Relaxed structures from a DFT study of a Ga dangling bond (backed by three N) near the interface of SiO2 on GaN(1-100)

They can include metastable forms and reference structures, such as a clean host or a free molecule. Learned potentials proposed many of the starting structures, and made any amorphous part.

A periodic cell (Ga80H3N80O70Si35, charge +1), relaxed in r2SCAN:
268
Lattice="12.7344 0 0 0 10.3688 0 -0.7418 0.9081 25.2844" pbc="T T T"
N 10.896 4.703 0.42
Ga 10.907 2.729 0.595
N 4.572 4.839 0.622
Ga 1.396 8.038 0.596
N 10.855 9.888 0.644
N 1.464 10.028 0.601
Ga 1.406 2.79 0.686
N 7.714 4.609 0.703
N 1.397 4.743 0.671
Ga 10.934 7.935 0.652
Ga 7.741 8.014 0.696
Ga 4.594 2.881 0.801
Ga 4.552 8.059 0.808
N 4.623 10.012 0.835
Ga 7.734 2.697 0.948
N 7.699 9.983 0.91
Ga 12.522 0.233 1.492
Ga 9.34 5.36 1.546
Ga 12.483 5.421 1.47
N 12.513 2.183 1.578
Ga 6.169 5.423 1.649
Ga 2.97 5.476 1.592
N 9.345 7.308 1.632
N 12.553 7.373 1.589
Ga 9.351 0.207 1.722
Ga 2.985 0.278 1.692
N 2.983 2.229 1.689
N 9.408 2.152 1.731
N 2.92 7.417 1.676
N 6.162 7.366 1.69
Ga 6.149 0.264 1.841
N 6.112 2.204 1.838
Ga 12.513 2.818 3.415
N 2.973 4.806 3.439
N 9.35 4.77 3.425
N 12.507 4.781 3.355
Ga 12.534 8.002 3.422
N 12.53 9.966 3.38
Ga 9.375 2.817 3.522
Ga 2.968 2.85 3.504
N 6.153 4.798 3.499
Ga 2.941 8.02 3.501
Ga 6.16 7.995 3.524
Ga 9.354 7.966 3.466
N 9.355 9.924 3.531
N 2.967 9.977 3.507
Ga 6.15 2.849 3.609
N 6.15 9.944 3.619
Ga 1.353 5.424 4.338
Ga 10.948 5.414 4.347
Ga 1.353 0.245 4.371
Ga 10.966 0.218 4.38
N 1.358 2.2 4.388
N 10.965 2.175 4.42
Ga 4.548 5.439 4.401
Ga 7.77 5.417 4.39
N 1.357 7.375 4.422
N 4.54 7.384 4.433
N 7.765 7.361 4.428
N 10.961 7.364 4.396
Ga 4.541 0.243 4.459
Ga 7.774 0.223 4.452
N 4.538 2.197 4.467
N 7.777 2.182 4.455
Ga 1.364 2.832 6.219
Ga 10.943 2.825 6.238
N 1.366 4.787 6.201
N 4.56 4.791 6.249
N 7.764 4.78 6.241
N 10.939 4.78 6.21
Ga 10.956 8.001 6.234
N 1.37 9.968 6.226
N 10.954 9.956 6.233
Ga 4.554 2.838 6.276
Ga 7.77 2.827 6.272
Ga 1.371 8.011 6.251
Ga 4.548 8.012 6.268
Ga 7.762 8.003 6.258
N 4.547 9.963 6.287
N 7.764 9.955 6.284
Ga 2.951 5.428 7.139
Ga 12.52 5.42 7.148
N 2.951 2.19 7.161
N 6.164 2.19 7.176
N 9.36 2.187 7.193
N 12.523 2.185 7.169
Ga 6.167 5.422 7.152
Ga 9.359 5.415 7.157
N -0.198 7.373 7.215
N 2.953 7.381 7.215
N 6.15 7.372 7.176
N 9.367 7.367 7.168
Ga -0.207 10.6 7.156
Ga 2.949 10.606 7.161
Ga 6.157 10.603 7.155
Ga 9.367 10.6 7.16
Ga -0.227 2.833 8.985
Ga 2.962 2.837 8.971
Ga 6.175 2.839 8.994
Ga 9.347 2.831 9.024
N -0.217 4.788 9.004
N 2.954 4.792 8.985
N 6.171 4.79 9.005
N 9.355 4.78 9.01
Ga 6.152 8.003 9.005
Ga 9.372 8.008 8.992
N -0.208 9.954 9.008
N 2.958 9.967 9.016
N 6.157 9.956 8.992
N 9.358 9.965 9.001
Ga -0.186 8.002 9.06
Ga 2.956 8.015 9.061
N 1.373 2.171 9.882
N 4.567 2.179 9.884
Ga 4.559 5.436 9.878
Ga 7.771 5.401 9.945
Ga 1.37 5.451 9.916
N 7.765 7.353 9.876
Ga 1.361 10.582 9.912
Ga 4.578 10.594 9.874
Ga 7.749 10.622 9.88
Ga 10.941 10.606 9.92
N 7.744 2.208 9.966
N 10.936 2.195 9.955
Ga 10.932 5.407 9.959
N 4.553 7.388 9.99
N 10.952 7.361 9.966
N 1.399 7.399 10.098
Ga 1.351 2.886 11.645
Ga 4.586 2.866 11.668
N 1.364 4.831 11.736
N 4.559 4.806 11.693
Ga 7.773 8.026 11.658
N 10.955 9.946 11.741
N 7.726 9.974 11.68
Ga 7.726 2.836 11.822
Ga 10.936 2.848 11.787
N 7.786 4.776 11.818
N 10.912 4.792 11.817
Ga 4.581 7.983 11.85
Ga 10.953 7.994 11.786
N 1.388 9.915 11.814
N 4.56 9.94 11.753
Ga 1.405 7.968 12.028
Ga 2.98 10.697 12.394
N 2.956 2.208 12.536
N -0.163 2.14 12.624
N 6.246 7.333 12.639
Ga 9.329 10.58 12.605
N 6.095 2.141 12.734
N 9.341 2.143 12.659
Ga 2.983 5.4 12.677
Ga 6.152 5.374 12.678
N 9.317 7.423 12.667
Ga -0.231 10.551 12.73
Ga 6.179 10.557 12.694
Ga -0.221 5.36 12.78
Ga 9.349 5.442 12.824
N -0.246 7.316 12.929
N 3.092 7.369 13.095
H 9.369 2.415 13.644
Si 2.893 2.835 14.2
O 2.885 4.414 14.17
O 5.931 4.403 14.202
O 6.091 9.554 14.209
O 9.143 9.781 14.201
Si 0.038 2.739 14.263
Si 5.751 2.824 14.347
O -0.14 4.324 14.275
Si 6.365 7.979 14.286
Si 9.21 8.185 14.275
O -0.186 9.611 14.291
Si 12.152 8.076 14.54
O 9.527 5.059 14.592
O 1.512 2.224 14.776
O 4.268 2.283 14.82
Si 3.598 7.519 14.873
O 7.822 7.602 14.91
O 5.179 7.132 14.985
O 10.603 7.778 14.956
O 11.639 1.913 15.056
O 6.669 2.146 15.444
O 3.589 9.018 15.562
O 2.807 6.481 15.813
O 0.154 7.379 15.781
Si 9.392 4.727 16.164
O 7.921 4.146 16.449
Si 11.379 2.296 16.609
O 10.411 3.556 16.61
Si 7.297 2.722 16.818
O 8.278 1.501 17.123
O 0.066 2.712 17.238
Si 3.859 9.251 17.199
O 9.621 5.89 17.255
O 10.795 1.041 17.43
Si 0.084 7.62 17.401
Si 2.777 6.463 17.455
O 0.365 9.207 17.563
O 2.745 10.358 17.587
O 3.633 7.78 17.857
O 5.251 9.712 17.917
O 1.25 6.638 17.953
O 6.34 3.012 18.065
O 3.426 5.154 18.135
Si 9.368 1.083 18.2
O 11.472 7.317 18.214
Si 1.418 10.027 18.464
Si 10.114 6.551 18.644
Si 0.442 2.537 18.804
O 9.033 10.017 18.769
O 0.824 1.001 19.09
O 1.644 3.519 19.096
O 8.922 7.51 19.153
O 9.399 2.237 19.335
O 4.156 2.843 19.313
Si 3.114 4.066 19.313
Si 5.739 2.597 19.498
Si 5.61 9.887 19.529
O 1.84 9.015 19.623
O 11.933 2.966 19.718
O 6.044 1.05 19.791
Si 8.534 8.915 19.823
O 10.44 5.605 19.94
O 6.911 9.004 19.971
Si 10.601 2.4 20.418
O 4.294 9.601 20.451
O 6.361 3.442 20.736
O 3.166 4.696 20.789
Si 2.913 8.795 20.792
O 10.919 0.914 20.934
O 3.331 7.255 20.852
O 8.173 5.324 21.163
O 5.501 5.866 21.223
O 9.396 9.131 21.198
Si 9.773 5.078 21.331
O 10.105 3.495 21.488
Si 6.69 4.804 21.543
Si 3.898 5.921 21.505
O 12.047 8.983 21.768
Si 10.707 9.918 21.777
O 2.054 9.151 22.104
O 10.358 5.764 22.713
Si 0.58 9.288 22.774
O 3.483 5.834 23.08
O 0.317 10.874 23.108
O 6.688 4.68 23.166
O 10.527 10.435 23.293
O 2.632 0.879 23.848
O 8.212 11.043 23.829
O 8.273 6.599 23.947
O 5.43 11.071 23.894
Si 9.88 6.466 24.103
O 5.633 6.826 24.14
O 0.56 8.428 24.142
Si 9.747 1.038 24.281
Si 1.098 1.283 24.257
Si 6.899 5.852 24.253
O 10.093 2.603 24.367
O 0.792 2.848 24.368
Si 4.039 6.636 24.358
O 10.442 7.928 24.37
Si 6.862 1.171 24.549
Si 4.031 1.3 24.504
O 4.073 2.896 24.545
O 3.478 8.116 24.52
H 7.055 8.725 24.474
O 6.954 2.745 24.668
H 0.686 5.989 24.989

A periodic cell (Ga80H3N80O70Si35, net moment 1 μB), relaxed in r2SCAN:
268
Lattice="12.7344 0 0 0 10.3688 0 -0.7418 0.9081 25.2844" pbc="T T T"
N 10.896 4.707 0.413
Ga 10.908 2.733 0.594
N 4.574 4.844 0.623
Ga 1.396 8.044 0.601
N 10.855 9.892 0.643
N 1.466 10.034 0.598
Ga 1.407 2.796 0.686
N 7.715 4.613 0.697
N 1.398 4.749 0.668
Ga 10.935 7.939 0.651
Ga 7.742 8.019 0.694
Ga 4.596 2.886 0.802
Ga 4.553 8.064 0.807
N 4.625 10.018 0.829
Ga 7.735 2.702 0.948
N 7.701 9.989 0.904
Ga 12.523 0.238 1.496
Ga 9.34 5.365 1.545
Ga 12.484 5.425 1.471
N 12.514 2.189 1.574
Ga 2.97 5.481 1.594
N 9.345 7.313 1.627
N 12.552 7.377 1.586
Ga 9.351 0.212 1.724
Ga 2.987 0.283 1.693
N 2.984 2.234 1.685
N 9.409 2.157 1.726
Ga 6.171 5.428 1.651
N 2.921 7.423 1.673
N 6.163 7.371 1.686
Ga 6.151 0.269 1.84
N 6.114 2.208 1.834
N 12.507 4.785 3.349
Ga 12.513 2.822 3.416
N 2.974 4.81 3.434
N 9.351 4.774 3.418
Ga 12.534 8.006 3.424
N 12.531 9.97 3.374
Ga 9.376 2.821 3.523
Ga 2.969 2.854 3.505
N 6.155 4.802 3.493
Ga 2.943 8.024 3.503
Ga 6.161 7.999 3.525
Ga 9.354 7.97 3.467
N 9.355 9.928 3.526
N 2.968 9.981 3.501
Ga 6.151 2.852 3.61
N 6.151 9.948 3.613
Ga 1.354 5.427 4.34
Ga 10.948 5.418 4.347
Ga 1.354 0.248 4.373
Ga 10.967 0.221 4.383
N 1.359 2.204 4.381
N 7.778 2.186 4.449
N 10.965 2.178 4.413
Ga 4.549 5.442 4.402
Ga 7.771 5.421 4.391
N 1.357 7.378 4.415
N 4.542 7.387 4.425
N 7.766 7.365 4.422
N 10.96 7.367 4.39
Ga 4.541 0.246 4.46
Ga 7.774 0.226 4.455
N 4.539 2.201 4.46
Ga 1.364 2.832 6.221
Ga 10.944 2.826 6.24
N 1.365 4.788 6.193
N 4.56 4.793 6.24
N 7.764 4.782 6.233
N 10.94 4.782 6.201
Ga 10.958 8.005 6.236
N 1.37 9.97 6.215
N 10.955 9.959 6.226
Ga 4.554 2.839 6.277
Ga 7.77 2.828 6.273
Ga 1.372 8.014 6.252
Ga 4.548 8.015 6.269
Ga 7.761 8.007 6.26
N 4.547 9.965 6.277
N 7.763 9.958 6.278
N 2.951 2.191 7.15
Ga 2.952 5.428 7.14
Ga 12.52 5.422 7.15
N 6.165 2.192 7.166
N 9.36 2.188 7.185
N 12.522 2.187 7.16
Ga 6.167 5.423 7.153
Ga 9.359 5.417 7.155
N -0.197 7.374 7.207
N 2.954 7.381 7.204
N 6.151 7.373 7.168
N 9.368 7.369 7.159
Ga -0.203 10.6 7.164
Ga 2.949 10.605 7.167
Ga 6.154 10.603 7.163
Ga 9.367 10.6 7.16
Ga -0.221 2.828 8.987
Ga 2.961 2.83 8.972
Ga 6.168 2.834 8.996
Ga 9.346 2.828 9.024
N -0.218 4.785 8.993
N 2.954 4.787 8.973
N 6.172 4.787 8.994
N 9.356 4.779 8.999
Ga 6.145 8.01 9.007
Ga 9.373 8.01 8.991
N -0.199 9.959 8.998
N 2.957 9.963 8.998
N 6.149 9.96 8.985
N 9.358 9.966 8.992
Ga -0.178 8.01 9.061
Ga 2.956 8.017 9.061
N 1.372 2.168 9.868
N 4.566 2.178 9.869
N 10.936 2.193 9.946
Ga 1.371 5.445 9.914
Ga 4.558 5.431 9.878
Ga 7.77 5.4 9.938
N 7.765 7.353 9.864
Ga 4.553 10.587 9.911
Ga 7.741 10.617 9.877
Ga 10.949 10.602 9.916
N 7.744 2.205 9.955
Ga 10.933 5.406 9.954
N 4.552 7.38 9.979
N 10.954 7.36 9.955
Ga 1.385 10.574 9.951
N 1.401 7.391 10.084
Ga 1.38 2.856 11.647
Ga 4.552 2.834 11.669
N 1.362 4.821 11.725
N 4.561 4.793 11.682
Ga 7.771 8.028 11.65
N 4.549 9.943 11.73
N 10.95 9.946 11.732
N 7.728 9.973 11.676
Ga 7.716 2.829 11.817
Ga 10.943 2.841 11.783
N 7.787 4.771 11.801
N 10.91 4.789 11.806
Ga 4.578 8.012 11.842
Ga 10.958 7.997 11.778
N 1.389 9.92 11.784
Ga 1.412 7.999 12.021
N 2.954 2.212 12.536
N -0.163 2.138 12.619
N 9.339 2.142 12.649
N 6.248 7.327 12.623
Ga 9.328 10.577 12.6
N 6.092 2.137 12.724
Ga 2.984 5.398 12.663
Ga 6.147 5.371 12.656
N 9.319 7.416 12.654
Ga -0.204 10.538 12.704
Ga 6.142 10.543 12.668
Ga -0.213 5.359 12.76
Ga 9.345 5.436 12.81
Ga 2.979 10.577 12.782
N -0.244 7.313 12.918
N 3.097 7.36 13.095
H 9.367 2.416 13.634
Si 2.896 2.853 14.176
O 2.883 4.44 14.171
O 5.977 4.408 14.19
O 6.113 9.545 14.198
O 9.161 9.769 14.197
Si 0.039 2.748 14.25
Si 5.757 2.833 14.329
O -0.178 4.331 14.263
Si 6.371 7.969 14.267
Si 9.214 8.173 14.263
O -0.229 9.611 14.282
Si 12.146 8.07 14.523
O 9.485 5.037 14.585
O 1.51 2.276 14.79
O 4.276 2.34 14.834
Si 3.61 7.513 14.869
O 7.826 7.59 14.9
O 5.19 7.116 14.969
O 10.601 7.746 14.95
O 11.645 1.92 15.058
O 6.685 2.15 15.424
O 3.627 8.984 15.616
O 2.826 6.482 15.831
O 0.158 7.383 15.771
Si 9.372 4.723 16.159
O 7.908 4.148 16.495
Si 11.374 2.303 16.601
O 10.391 3.552 16.609
Si 7.281 2.713 16.812
O 8.26 1.493 17.135
O 9.621 5.892 17.245
Si 3.876 9.222 17.232
O 0.047 2.731 17.254
O 10.79 1.048 17.428
Si 0.09 7.616 17.386
Si 2.782 6.456 17.464
O 0.382 9.2 17.564
O 2.773 10.342 17.626
O 3.632 7.762 17.913
O 1.248 6.629 17.95
O 5.27 9.686 17.952
O 6.303 2.976 18.052
Si 9.365 1.09 18.199
O 3.421 5.142 18.151
O 11.477 7.319 18.205
Si 1.427 10.021 18.47
Si 10.117 6.554 18.628
Si 0.433 2.534 18.81
O 9.038 10.029 18.792
O 0.817 0.996 19.081
O 1.637 3.51 19.116
O 8.929 7.517 19.144
O 9.399 2.247 19.334
O 4.144 2.829 19.341
Si 3.106 4.056 19.325
Si 5.729 2.584 19.5
O 1.827 9.021 19.65
Si 5.617 9.877 19.557
O 11.937 2.961 19.743
O 6.039 1.044 19.822
Si 8.543 8.914 19.831
O 10.437 5.61 19.931
O 6.924 9.002 20.004
Si 10.592 2.404 20.423
O 4.3 9.584 20.479
O 6.367 3.45 20.721
O 3.158 4.686 20.803
Si 2.91 8.79 20.805
O 10.9 0.918 20.947
O 3.31 7.246 20.869
O 8.167 5.339 21.157
O 5.491 5.866 21.221
O 9.407 9.116 21.209
Si 9.768 5.088 21.322
O 10.091 3.505 21.487
Si 6.687 4.809 21.533
Si 3.889 5.915 21.512
O 12.053 8.99 21.769
Si 10.708 9.918 21.785
O 2.061 9.153 22.123
O 10.356 5.773 22.704
Si 0.583 9.294 22.779
O 3.481 5.828 23.089
O 0.319 10.881 23.108
O 6.688 4.681 23.158
O 10.53 10.432 23.302
O 2.634 0.891 23.845
O 8.215 11.05 23.824
O 8.272 6.6 23.939
O 5.432 11.08 23.889
Si 9.879 6.47 24.099
O 5.634 6.827 24.131
O 0.555 8.434 24.146
Si 6.898 5.852 24.248
Si 9.75 1.04 24.283
Si 1.099 1.291 24.258
O 10.097 2.605 24.363
O 0.792 2.856 24.366
Si 4.04 6.638 24.361
O 10.437 7.933 24.366
Si 6.865 1.178 24.547
Si 4.034 1.307 24.502
O 4.077 2.903 24.543
O 3.482 8.12 24.517
H 7.054 8.73 24.471
O 6.959 2.751 24.665
H 0.688 5.995 24.986

A periodic cell (Ga80H3N80O70Si35, charge -1), relaxed in r2SCAN:
268
Lattice="12.7344 0 0 0 10.3688 0 -0.7418 0.9081 25.2844" pbc="T T T"
N 10.898 4.71 0.406
Ga 10.91 2.737 0.591
N 4.576 4.849 0.623
Ga 10.936 7.943 0.65
Ga 1.396 8.05 0.606
N 10.855 9.897 0.641
N 1.468 10.041 0.595
Ga 1.408 2.801 0.686
N 7.715 4.617 0.69
N 1.4 4.754 0.665
Ga 7.743 8.023 0.69
Ga 4.598 2.891 0.803
Ga 4.554 8.068 0.806
N 4.627 10.022 0.822
Ga 7.737 2.706 0.945
N 7.702 9.994 0.896
Ga 12.524 0.243 1.497
Ga 9.341 5.369 1.543
Ga 12.486 5.429 1.471
N 12.515 2.194 1.569
Ga 2.971 5.486 1.596
N 9.345 7.317 1.62
N 12.551 7.382 1.583
Ga 9.352 0.217 1.722
Ga 2.99 0.288 1.693
N 2.986 2.239 1.679
N 9.411 2.162 1.72
Ga 6.173 5.432 1.653
N 2.923 7.428 1.669
N 6.165 7.376 1.679
Ga 6.152 0.273 1.837
N 6.116 2.212 1.829
N 12.508 4.788 3.342
Ga 12.514 2.826 3.416
N 2.974 4.813 3.429
N 9.351 4.777 3.41
Ga 12.534 8.01 3.425
N 12.531 9.974 3.367
Ga 9.377 2.825 3.521
Ga 2.97 2.857 3.505
N 6.156 4.804 3.488
Ga 2.944 8.028 3.504
Ga 6.162 8.002 3.524
Ga 9.354 7.973 3.466
N 9.355 9.931 3.517
N 2.969 9.985 3.493
Ga 6.152 2.855 3.609
N 6.152 9.952 3.604
Ga 1.354 5.43 4.342
Ga 10.949 5.42 4.347
Ga 10.966 0.224 4.381
Ga 1.356 0.25 4.374
N 1.359 2.207 4.373
N 7.779 2.189 4.441
N 10.965 2.181 4.405
Ga 4.55 5.444 4.404
Ga 7.772 5.423 4.391
N 1.358 7.381 4.407
N 4.544 7.389 4.417
N 7.767 7.367 4.415
N 10.96 7.37 4.383
Ga 4.542 0.249 4.46
Ga 7.775 0.229 4.453
N 4.54 2.203 4.453
Ga 1.365 2.832 6.222
Ga 10.945 2.827 6.24
N 1.365 4.788 6.185
N 4.561 4.792 6.232
N 7.765 4.783 6.224
N 10.939 4.783 6.191
Ga 10.96 8.007 6.237
N 1.37 9.97 6.205
N 10.953 9.96 6.213
Ga 4.553 2.838 6.278
Ga 7.769 2.829 6.273
Ga 1.372 8.015 6.253
Ga 4.548 8.015 6.269
Ga 7.761 8.008 6.261
N 4.547 9.965 6.267
N 7.765 9.959 6.265
N 2.951 2.189 7.141
Ga 2.952 5.427 7.142
N 6.165 2.192 7.156
N 9.36 2.188 7.177
N 12.522 2.188 7.151
Ga 6.167 5.422 7.154
Ga 9.36 5.417 7.155
Ga 12.52 5.422 7.151
N -0.198 7.373 7.198
N 2.954 7.379 7.191
N 6.152 7.372 7.159
N 9.369 7.368 7.151
Ga -0.204 10.6 7.161
Ga 2.948 10.603 7.171
Ga 6.154 10.603 7.162
Ga 9.367 10.6 7.16
Ga -0.218 2.823 8.989
Ga 2.959 2.821 8.977
Ga 6.163 2.828 8.998
Ga 9.345 2.825 9.026
N -0.221 4.781 8.984
N 2.954 4.779 8.963
N 6.174 4.781 8.983
N 9.356 4.776 8.989
Ga 6.141 8.013 9.009
Ga 9.374 8.011 8.991
N -0.205 9.958 8.978
N 2.955 9.958 8.986
N 6.152 9.958 8.967
N 9.357 9.964 8.983
Ga -0.171 8.014 9.064
Ga 2.957 8.016 9.061
N 1.369 2.163 9.86
N 4.566 2.17 9.859
N 7.743 2.201 9.947
N 10.935 2.191 9.94
Ga 1.372 5.441 9.914
Ga 4.558 5.424 9.877
Ga 7.769 5.398 9.933
N 7.766 7.35 9.855
N 10.956 7.358 9.948
Ga 4.547 10.575 9.929
Ga 7.736 10.611 9.877
Ga 10.952 10.597 9.913
Ga 10.933 5.404 9.951
N 4.552 7.369 9.964
Ga 1.387 10.563 9.968
N 1.404 7.381 10.069
Ga 7.77 8.031 11.645
Ga 1.395 2.839 11.65
Ga 4.531 2.812 11.672
N 1.354 4.817 11.716
N 4.569 4.785 11.673
N 4.562 9.929 11.709
N 10.938 9.947 11.724
N 7.731 9.973 11.673
Ga 7.708 2.82 11.815
Ga 10.945 2.836 11.783
N 7.79 4.764 11.787
N 10.906 4.785 11.798
Ga 4.575 8.026 11.836
Ga 10.963 8.002 11.774
N 1.355 9.907 11.757
Ga 1.42 8.019 12.023
N 2.95 2.246 12.542
N -0.166 2.137 12.619
N 9.336 2.139 12.645
Ga 6.146 5.369 12.641
N 6.254 7.319 12.61
N 9.321 7.409 12.646
Ga 9.324 10.571 12.6
N 6.089 2.132 12.719
Ga -0.21 5.362 12.747
Ga 2.985 5.39 12.654
Ga -0.192 10.529 12.691
Ga 6.114 10.53 12.655
Ga 9.342 5.43 12.8
N -0.247 7.311 12.916
N 3.1 7.344 13.091
Ga 2.958 10.475 13.08
H 9.361 2.42 13.628
Si 0.038 2.76 14.243
Si 2.897 2.877 14.163
O 6.022 4.411 14.182
O 2.879 4.472 14.186
O 6.145 9.535 14.194
O 9.173 9.753 14.198
Si 5.761 2.84 14.318
O -0.216 4.34 14.257
Si 6.377 7.957 14.252
Si 9.214 8.158 14.256
O -0.297 9.614 14.28
Si 12.13 8.064 14.513
O 9.452 5.011 14.582
O 1.506 2.329 14.807
O 4.281 2.396 14.848
O 5.194 7.099 14.949
Si 3.618 7.522 14.864
O 7.829 7.57 14.895
O 10.592 7.71 14.952
O 11.65 1.928 15.064
O 6.695 2.151 15.413
O 3.686 8.955 15.683
O 2.836 6.5 15.848
O 0.156 7.394 15.767
Si 9.357 4.717 16.157
O 7.9 4.145 16.538
Si 11.372 2.31 16.6
O 10.379 3.55 16.618
Si 7.272 2.701 16.807
O 8.252 1.482 17.142
O 9.618 5.894 17.238
O 0.035 2.747 17.273
Si 3.9 9.195 17.28
O 10.79 1.053 17.434
Si 0.095 7.618 17.378
Si 2.783 6.455 17.474
O 0.399 9.198 17.575
O 2.805 10.328 17.676
O 6.282 2.936 18.047
O 1.244 6.625 17.953
O 3.631 7.745 17.978
O 5.293 9.66 18.004
Si 9.365 1.093 18.199
O 3.412 5.13 18.159
O 11.477 7.326 18.2
Si 1.438 10.018 18.484
Si 10.117 6.559 18.615
Si 0.427 2.533 18.819
O 9.041 10.039 18.815
O 0.815 0.995 19.082
O 1.629 3.506 19.144
O 8.931 7.522 19.14
O 9.396 2.253 19.334
Si 3.102 4.048 19.333
O 4.135 2.817 19.356
Si 5.722 2.574 19.504
Si 5.627 9.868 19.602
O 1.816 9.031 19.684
O 11.938 2.956 19.767
Si 8.553 8.913 19.844
O 6.032 1.04 19.867
O 10.434 5.615 19.924
O 6.939 9.004 20.052
Si 10.583 2.407 20.427
O 4.309 9.567 20.521
O 6.366 3.462 20.708
O 3.164 4.675 20.814
Si 2.908 8.786 20.826
O 3.287 7.236 20.887
O 10.884 0.921 20.958
O 8.163 5.353 21.151
O 5.487 5.876 21.221
O 9.423 9.099 21.22
Si 9.764 5.097 21.315
O 10.078 3.512 21.487
Si 6.684 4.817 21.526
Si 3.885 5.91 21.519
O 12.062 8.995 21.772
Si 10.713 9.917 21.792
O 2.069 9.152 22.15
O 10.356 5.781 22.696
Si 0.586 9.298 22.788
O 3.483 5.819 23.098
O 0.321 10.886 23.109
O 6.686 4.685 23.15
O 10.536 10.429 23.309
O 2.636 0.904 23.839
O 8.218 11.057 23.816
O 8.271 6.601 23.929
O 5.435 11.089 23.881
Si 9.878 6.473 24.095
O 5.634 6.83 24.124
Si 6.898 5.854 24.243
O 0.547 8.437 24.152
Si 9.753 1.043 24.284
Si 1.101 1.299 24.259
O 10.101 2.608 24.358
O 0.793 2.863 24.362
Si 4.042 6.639 24.363
O 10.432 7.938 24.361
Si 6.868 1.184 24.541
Si 4.037 1.315 24.499
O 4.082 2.911 24.541
O 3.484 8.121 24.514
H 7.054 8.737 24.466
O 6.964 2.758 24.66
H 0.69 6.002 24.983
